Relaxed structures from a DFT study of P on Si's site at the perfect screw dislocation in SiC (F-43m)

They can include metastable forms and reference structures, such as a clean host or a free molecule. Learned potentials proposed many of the starting structures, and made any amorphous part.

The defect in the dipole's cell (C288PSi287, charge +1), relaxed in r2SCAN:
576
Lattice="16.3671 -15.1168 1.5399 15.8743 15.1168 -1.5401 0 0 12.3218" pbc="T T T"
Si 23.151 7.87 -0.749
C 10.642 7.188 -0.565
C 21.352 7.275 -0.592
Si 10.64 5.303 -0.515
Si 12.417 7.832 -0.455
Si 19.553 10.428 -0.459
C 14.234 4.708 -0.379
C 19.576 4.762 -0.439
Si 16.006 5.356 -0.375
C 15.998 7.245 -0.418
Si 17.778 7.895 -0.439
C 12.419 9.715 -0.432
C 17.769 9.78 -0.397
Si 14.189 10.37 -0.358
Si 14.261 2.818 -0.269
C 14.174 12.25 -0.252
Si 15.937 12.913 -0.221
C 10.923 -0.393 0.049
Si 31.343 0.306 0.018
Si 23.1 0.418 -0.03
C 15.881 14.795 -0.028
Si 4.423 0.37 0.068
C 19.77 -2.808 0.312
Si 10.877 -2.282 0.297
C 4.374 2.249 0.297
Si 27.687 2.781 0.324
Si 21.543 -2.157 0.369
C 25.906 2.117 0.414
C 9.127 -2.991 0.524
Si 6.147 2.869 0.504
Si 9.095 -4.819 0.601
C 6.144 4.755 0.583
C 23.401 -5.345 0.669
Si 24.061 5.346 0.694
C 24.06 7.232 0.739
C 7.283 -5.363 0.841
Si 7.936 5.339 0.817
C 7.944 7.229 0.773
Si 25.184 -4.742 0.913
C 22.256 4.785 0.922
Si 9.734 7.829 0.93
C 25.167 -2.82 0.992
Si 22.256 2.924 0.998
Si 20.461 7.908 0.987
C 20.459 9.798 1.035
Si 5.424 -2.135 1.144
C 8.271 -0.462 1.121
C 9.805 2.144 1.076
C 11.552 4.683 1.069
Si 13.328 5.324 1.135
Si 18.683 5.384 1.111
C 13.322 7.213 1.098
C 18.674 7.272 1.085
Si 15.095 7.864 1.133
Si 11.514 10.346 1.094
C 3.65 -2.799 1.201
Si 26.953 -2.249 1.216
C 20.49 2.253 1.214
Si 11.574 2.793 1.18
C 16.905 4.741 1.174
C 15.09 9.747 1.169
Si 16.866 10.401 1.169
C 15.163 2.195 1.307
Si 16.928 2.85 1.282
C 16.837 12.284 1.283
C 26.853 -0.376 1.458
C 18.749 -0.289 1.536
Si 1.754 0.341 1.549
Si 9.948 0.264 1.463
Si 15.225 0.306 1.512
Si 28.655 0.279 1.545
Si 20.485 0.361 1.451
C 13.473 -0.351 1.558
C 5.318 -0.256 1.576
C 15.411 -12.925 1.747
Si 13.519 -2.238 1.748
Si 17.177 -12.267 1.771
C 17.083 -2.833 1.768
Si 18.848 -2.175 1.785
C 28.602 2.16 1.809
Si 3.476 2.876 1.84
C 17.156 -10.381 1.878
Si 13.575 -9.795 1.916
Si 18.931 -9.734 1.94
Si 15.346 -7.258 1.919
C 15.336 -5.371 1.883
Si 17.111 -4.721 1.882
C 11.755 -2.889 1.853
C 11.792 -10.443 1.981
C 13.566 -7.907 1.954
C 18.927 -7.846 1.967
C 20.706 -5.317 2.017
Si 11.764 -4.774 1.958
Si 8.182 -2.25 2.01
Si 9.983 -7.287 2.121
Si 20.709 -7.207 2.064
C 9.985 -5.408 2.121
Si 22.497 -4.695 2.147
C 22.506 -2.793 2.052
Si 6.999 0.445 2.106
C 7.054 2.309 2.097
Si 24.98 2.804 2.097
C 24.978 4.695 2.161
Si 23.154 7.879 2.333
Si 6.378 -4.695 2.444
C 8.859 4.697 2.431
C 26.106 -5.409 2.47
C 6.385 -2.794 2.539
Si 23.118 0.445 2.486
C 23.173 2.309 2.495
Si 8.859 2.804 2.495
Si 21.361 5.394 2.504
C 10.637 7.205 2.517
C 21.356 7.278 2.495
Si 24.3 -2.248 2.581
C 19.578 4.765 2.645
Si 10.642 5.314 2.563
Si 12.415 7.838 2.614
Si 17.777 7.893 2.642
C 12.412 9.723 2.648
Si 19.551 10.423 2.619
C 27.876 -2.889 2.739
C 14.23 4.703 2.701
Si 16.004 5.354 2.705
C 15.997 7.242 2.682
C 17.768 9.777 2.682
Si 14.185 10.373 2.712
Si 2.73 -2.173 2.807
Si 29.638 -2.234 2.844
C 12.481 2.16 2.783
C 17.827 2.233 2.845
Si 14.253 2.812 2.81
Si 19.595 2.878 2.752
C 14.165 12.255 2.83
Si 15.931 12.914 2.859
C 29.595 -0.352 3.034
C 21.438 -0.255 3.015
Si 12.534 0.276 3.047
Si 17.872 0.341 3.044
C 10.731 -0.376 3.134
C 2.631 -0.292 3.056
C 16.126 -0.32 3.079
Si 26.068 0.267 3.13
Si 31.347 0.309 3.08
Si 4.367 0.361 3.141
C 15.868 14.797 3.057
C 18.077 -12.891 3.289
Si 14.502 -12.301 3.321
C 14.42 -2.866 3.304
Si 16.182 -2.208 3.273
C 14.478 -10.414 3.431
Si 16.255 -9.762 3.427
C 18.016 -5.338 3.449
Si 14.439 -4.752 3.415
C 19.77 -2.798 3.391
Si 10.835 -2.253 3.377
Si 21.541 -2.136 3.447
C 4.373 2.251 3.379
Si 27.698 2.794 3.415
C 19.829 -10.357 3.488
C 16.246 -7.875 3.46
Si 12.67 -7.286 3.512
Si 18.025 -7.227 3.49
C 12.666 -5.401 3.483
Si 19.796 -4.691 3.511
C 24.392 -0.462 3.47
C 25.926 2.144 3.517
Si 10.894 -9.809 3.568
Si 21.608 -9.726 3.628
C 10.888 -7.927 3.616
C 21.609 -7.845 3.638
C 9.046 -2.82 3.6
Si 6.137 2.924 3.595
Si 9.066 -4.744 3.679
C 6.14 4.785 3.671
Si 23.399 -7.246 3.798
C 23.405 -5.363 3.75
Si 24.058 5.34 3.773
C 24.061 7.229 3.815
C 7.278 -5.345 3.922
Si 7.941 5.346 3.899
C 7.947 7.232 3.859
Si 25.212 -4.818 3.989
C 22.262 4.756 4.008
Si 9.738 7.831 4.028
C 25.249 -2.991 4.068
Si 22.268 2.869 4.088
C 11.547 4.674 4.149
Si 20.458 7.908 4.07
C 20.452 9.791 4.117
Si 5.425 -2.156 4.221
C 9.786 2.117 4.178
Si 13.324 5.318 4.212
Si 18.683 5.383 4.194
C 13.32 7.21 4.175
C 18.663 7.27 4.172
Si 15.083 7.871 4.205
C 15.091 9.748 4.245
Si 11.51 10.343 4.182
Si 16.869 10.404 4.244
C 3.65 -2.809 4.279
Si 26.996 -2.279 4.295
C 20.493 2.251 4.294
Si 11.565 2.778 4.266
C 16.902 4.75 4.261
C 15.163 2.195 4.385
Si 16.927 2.85 4.364
C 16.841 12.286 4.36
C 27.044 -0.394 4.543
Si 20.543 0.369 4.524
C 13.471 -0.354 4.606
C 5.26 -0.29 4.633
C 18.78 -0.284 4.612
Si 1.751 0.341 4.639
Si 15.221 0.303 4.574
Si 28.739 0.276 4.63
Si 6.981 0.418 4.622
Si 9.901 0.24 4.721
C 15.412 -12.924 4.825
Si 17.178 -12.267 4.849
Si 13.514 -2.241 4.816
C 11.75 -2.895 4.91
C 17.087 -2.83 4.852
Si 18.853 -2.17 4.866
C 28.622 2.159 4.89
Si 3.475 2.876 4.924
C 17.155 -10.382 4.958
Si 13.578 -9.791 4.998
Si 18.931 -9.735 5.02
C 13.568 -7.904 5.037
C 18.925 -7.849 5.047
Si 15.347 -7.256 5.001
C 15.337 -5.369 4.965
Si 11.763 -4.779 5.026
Si 17.113 -4.719 4.964
C 11.799 -10.435 5.066
Si 20.706 -7.214 5.143
C 20.7 -5.328 5.095
C 22.487 -2.821 5.111
C 24.384 -0.471 5.145
Si 9.983 -7.29 5.183
C 9.982 -5.41 5.17
Si 22.486 -4.709 5.219
C 7.044 2.241 5.155
Si 24.96 2.798 5.179
C 24.969 4.692 5.243
Si 8.176 -2.301 5.267
Si 23.155 7.87 5.412
Si 6.369 -4.708 5.532
Si 24.293 -2.3 5.485
C 8.854 4.692 5.511
C 26.103 -5.408 5.583
C 6.367 -2.821 5.641
C 8.264 -0.47 5.607
C 23.163 2.241 5.598
Si 8.84 2.797 5.574
Si 10.644 5.305 5.644
Si 21.361 5.395 5.574
C 10.653 7.189 5.604
C 21.358 7.275 5.57
C 19.579 4.76 5.723
Si 12.423 7.841 5.685
Si 17.791 7.903 5.731
C 12.417 9.716 5.729
Si 19.558 10.43 5.699
C 27.872 -2.896 5.844
Si 19.595 2.873 5.829
C 14.234 4.707 5.781
Si 16.004 5.341 5.796
C 15.968 7.264 5.804
C 17.77 9.781 5.762
Si 14.183 10.359 5.781
Si 2.736 -2.167 5.885
Si 29.635 -2.243 5.938
C 12.499 2.165 5.864
C 17.826 2.227 5.922
Si 14.262 2.813 5.89
C 14.178 12.236 5.916
Si 15.938 12.908 5.937
Si 26.021 0.242 6.032
C 29.595 -0.361 6.15
C 2.661 -0.286 6.14
C 21.38 -0.29 6.119
Si 12.617 0.276 6.125
Si 17.87 0.337 6.113
Si 23.1 0.418 6.13
C 15.881 14.79 6.134
C 10.923 -0.392 6.21
C 16.113 -0.319 6.156
Si 31.343 0.305 6.179
Si 4.424 0.37 6.228
C 18.075 -12.891 6.371
Si 14.51 -12.297 6.403
C 14.41 -2.861 6.384
Si 16.176 -2.207 6.352
C 14.483 -10.412 6.512
Si 16.257 -9.761 6.507
C 16.247 -7.875 6.541
C 18.016 -5.341 6.53
Si 14.435 -4.75 6.495
C 19.77 -2.809 6.472
Si 10.878 -2.282 6.458
Si 21.543 -2.158 6.53
C 4.375 2.249 6.458
Si 27.687 2.78 6.485
C 19.829 -10.356 6.57
Si 10.887 -9.806 6.648
Si 12.666 -7.282 6.593
Si 18.025 -7.228 6.57
C 12.657 -5.395 6.564
Si 19.795 -4.697 6.592
C 25.906 2.117 6.575
Si 21.607 -9.718 6.719
C 10.88 -7.914 6.696
C 21.61 -7.836 6.723
C 9.128 -2.99 6.685
Si 6.148 2.87 6.665
C 6.146 4.756 6.744
C 23.401 -5.345 6.831
Si 9.096 -4.819 6.762
Si 23.402 -7.237 6.881
Si 24.063 5.345 6.855
C 7.947 7.23 6.934
C 24.063 7.232 6.899
C 7.284 -5.363 7.002
Si 7.939 5.34 6.978
Si 25.183 -4.741 7.073
C 22.258 4.784 7.082
Si 9.737 7.831 7.091
Si 20.471 7.908 7.147
C 25.166 -2.82 7.153
C 9.809 2.149 7.237
Si 22.258 2.923 7.159
C 11.562 4.696 7.231
C 18.68 7.27 7.245
C 20.46 9.798 7.195
Si 5.425 -2.134 7.304
C 8.272 -0.46 7.282
Si 11.579 2.795 7.342
C 16.909 4.736 7.336
Si 13.343 5.311 7.299
Si 18.69 5.379 7.272
C 13.383 7.236 7.264
P 15.1 7.861 7.294
C 15.09 9.683 7.325
Si 11.511 10.348 7.255
Si 16.884 10.392 7.328
C 3.649 -2.799 7.362
Si 26.952 -2.25 7.376
C 20.491 2.251 7.374
Si 16.932 2.842 7.444
C 16.829 12.27 7.444
C 15.164 2.194 7.469
C 26.852 -0.376 7.619
Si 9.949 0.267 7.624
Si 20.486 0.359 7.612
C 13.473 -0.351 7.719
C 5.318 -0.256 7.737
C 18.75 -0.292 7.697
Si 1.753 0.339 7.709
Si 15.226 0.303 7.673
Si 28.655 0.278 7.707
C 15.411 -12.926 7.909
Si 17.177 -12.267 7.932
C 17.083 -2.834 7.929
Si 13.519 -2.238 7.909
Si 18.848 -2.177 7.946
C 17.155 -10.381 8.039
C 15.335 -5.371 8.044
Si 17.111 -4.721 8.043
C 11.755 -2.889 8.014
C 28.602 2.159 7.97
Si 3.476 2.875 8.001
C 11.792 -10.444 8.142
Si 13.575 -9.796 8.077
Si 18.931 -9.734 8.101
C 13.566 -7.908 8.115
C 18.926 -7.846 8.128
Si 15.346 -7.259 8.08
Si 11.765 -4.774 8.119
Si 20.708 -7.207 8.225
C 20.706 -5.317 8.178
C 22.506 -2.793 8.214
Si 8.183 -2.248 8.171
Si 9.985 -7.287 8.282
C 9.985 -5.408 8.282
Si 22.496 -4.694 8.308
Si 6.999 0.446 8.267
C 7.055 2.31 8.258
Si 24.98 2.804 8.258
C 24.979 4.695 8.323
Si 23.158 7.879 8.494
C 26.106 -5.408 8.631
Si 6.381 -4.694 8.604
Si 23.118 0.445 8.647
C 8.863 4.7 8.591
C 6.386 -2.793 8.7
Si 24.3 -2.248 8.742
C 23.173 2.309 8.657
Si 8.86 2.805 8.657
Si 10.647 5.315 8.728
Si 21.365 5.393 8.664
C 10.652 7.207 8.671
C 21.361 7.277 8.655
C 19.581 4.762 8.804
C 15.968 7.263 8.782
Si 12.423 7.848 8.797
Si 17.791 7.9 8.792
C 12.412 9.725 8.81
C 17.77 9.776 8.844
Si 19.557 10.424 8.781
C 27.875 -2.89 8.9
C 12.481 2.161 8.945
Si 19.597 2.875 8.913
C 14.231 4.702 8.864
Si 16.002 5.339 8.858
Si 14.178 10.365 8.894
Si 2.73 -2.179 8.967
Si 29.637 -2.238 9.005
C 17.829 2.228 9.004
Si 14.254 2.806 8.974
C 14.168 12.245 8.984
Si 15.931 12.911 9.023
C 29.595 -0.356 9.195
C 2.628 -0.298 9.217
C 16.127 -0.321 9.241
C 21.438 -0.255 9.177
Si 12.534 0.276 9.208
Si 17.873 0.338 9.205
Si 31.347 0.306 9.241
C 15.867 14.793 9.217
C 10.732 -0.376 9.295
Si 26.067 0.267 9.291
Si 4.365 0.358 9.301
Si 16.182 -2.209 9.434
C 18.077 -12.893 9.45
Si 14.502 -12.302 9.482
C 14.42 -2.866 9.465
Si 10.835 -2.253 9.538
C 4.372 2.249 9.539
C 14.478 -10.414 9.592
C 19.829 -10.358 9.649
Si 16.255 -9.763 9.588
C 16.246 -7.875 9.621
C 12.666 -5.401 9.644
C 18.016 -5.338 9.61
Si 14.439 -4.752 9.576
C 19.77 -2.798 9.552
Si 21.541 -2.136 9.608
C 24.391 -0.462 9.631
Si 27.697 2.795 9.575
Si 10.894 -9.809 9.729
Si 12.67 -7.286 9.673
Si 18.025 -7.227 9.651
Si 19.796 -4.691 9.672
C 25.925 2.144 9.678
Si 21.608 -9.726 9.789
C 10.889 -7.927 9.777
C 21.609 -7.845 9.798
Si 9.067 -4.744 9.839
C 9.046 -2.82 9.761
Si 6.136 2.923 9.755
C 6.141 4.784 9.832
C 23.405 -5.362 9.911
Si 24.058 5.34 9.934
Si 23.4 -7.246 9.958
C 7.95 7.233 10.015
C 24.061 7.229 9.977
C 7.279 -5.346 10.083
Si 7.942 5.346 10.06
Si 25.212 -4.817 10.151
C 25.248 -2.99 10.229
Si 22.268 2.869 10.249
C 22.262 4.756 10.169
Si 9.74 7.831 10.19
Si 20.458 7.907 10.226
C 9.786 2.117 10.339
C 11.547 4.674 10.311
C 13.319 7.211 10.339
C 18.662 7.268 10.32
C 20.452 9.79 10.278
C 3.649 -2.81 10.44
Si 5.426 -2.157 10.383
Si 11.565 2.778 10.429
C 16.901 4.748 10.409
Si 13.324 5.318 10.381
Si 18.683 5.381 10.35
Si 15.083 7.871 10.38
C 15.091 9.748 10.409
Si 11.511 10.344 10.352
Si 16.87 10.403 10.413
Si 26.995 -2.278 10.456
C 15.163 2.194 10.546
C 20.493 2.251 10.456
Si 16.927 2.85 10.52
C 16.841 12.286 10.522
C 27.044 -0.393 10.704
Si 15.221 0.303 10.735
Si 20.543 0.369 10.685
C 13.471 -0.354 10.767
C 5.259 -0.292 10.794
C 18.78 -0.284 10.774
Si 1.75 0.339 10.801
Si 28.738 0.278 10.79
Si 6.98 0.417 10.783
Si 9.901 0.24 10.882
C 15.411 -12.926 10.985
Si 17.177 -12.268 11.01
C 17.087 -2.83 11.013
Si 13.515 -2.241 10.977
Si 18.853 -2.17 11.028
C 28.621 2.16 11.05
C 17.155 -10.382 11.118
C 15.337 -5.369 11.126
Si 17.113 -4.719 11.125
C 11.75 -2.896 11.07
Si 3.474 2.875 11.085
C 11.798 -10.434 11.227
Si 13.578 -9.791 11.159
Si 18.931 -9.736 11.181
C 13.568 -7.904 11.198
C 18.925 -7.85 11.208
Si 15.347 -7.256 11.162
Si 11.763 -4.779 11.187
Si 9.983 -7.29 11.344
Si 20.706 -7.214 11.304
C 9.982 -5.41 11.331
C 20.7 -5.328 11.256
C 22.487 -2.821 11.272
C 24.384 -0.47 11.306
C 7.043 2.24 11.316
Si 24.96 2.799 11.34
Si 22.486 -4.709 11.38
Si 8.176 -2.301 11.428
C 24.968 4.693 11.405
Si 24.293 -2.3 11.646
C 26.105 -5.408 11.742
Si 6.369 -4.709 11.694
Si 8.838 2.795 11.735
C 8.85 4.69 11.671
Si 21.358 5.395 11.735
C 6.367 -2.822 11.802
C 8.264 -0.471 11.768
C 23.162 2.242 11.759
C 27.872 -2.894 12.004
Si 2.736 -2.168 12.048
C 12.499 2.163 12.025
Si 19.593 2.875 11.99
Si 29.635 -2.24 12.098
C 17.824 2.231 12.082
Si 26.021 0.243 12.193
C 29.594 -0.358 12.306
C 2.661 -0.287 12.301
C 16.112 -0.319 12.317
C 21.379 -0.289 12.281
Si 12.617 0.276 12.286
Si 17.868 0.34 12.274
C 18.074 -12.893 12.532
C 14.41 -2.861 12.545
Si 16.176 -2.207 12.513
Si 14.51 -12.297 12.564
C 14.483 -10.411 12.673
C 19.829 -10.357 12.73
Si 16.257 -9.761 12.668
C 16.247 -7.875 12.701
Si 18.025 -7.228 12.731
C 12.657 -5.395 12.725
C 18.016 -5.341 12.691
Si 14.434 -4.749 12.656
Si 10.887 -9.805 12.809
Si 12.666 -7.282 12.754
Si 19.795 -4.697 12.753
Si 21.607 -9.719 12.88
C 10.88 -7.914 12.858
C 21.611 -7.837 12.882
Si 23.403 -7.237 13.04
